Relaxed point defects in Os4ZnSi3 (P4/mmm)

Each is one defect in a periodic cell, named by the atoms that it adds and removes. Nearby atoms may have rearranged, and its site needn't be the most stable one. Unless it was free, the lattice is the bulk crystal's, which may come from another functional.

One interstitial H atom (HOs8Si6Zn2), relaxed in r2SCAN with the lattice free:
17
Lattice="-4.237 -4.124 0 0 8.248 0 -0.0001 20.6201 -6.0025" pbc="T T T"
H -3.882 18.591 -5.995
Zn -0.009 20.65 -5.995
Si -2.18 22.715 -5.995
Zn -0.009 24.78 -5.995
Si -1.826 26.839 -5.995
Os -2.139 16.63 -4.458
Os -2.139 20.552 -4.458
Os -4.141 14.467 -4.427
Os -0.132 22.715 -4.351
Si -2.139 10.343 -3.012
Si -0.013 12.405 -2.994
Si -2.139 14.467 -2.976
Si -0.013 16.529 -2.994
Os -4.141 2.095 -1.56
Os -0.132 10.343 -1.636
Os -2.139 4.258 -1.53
Os -2.139 8.18 -1.529
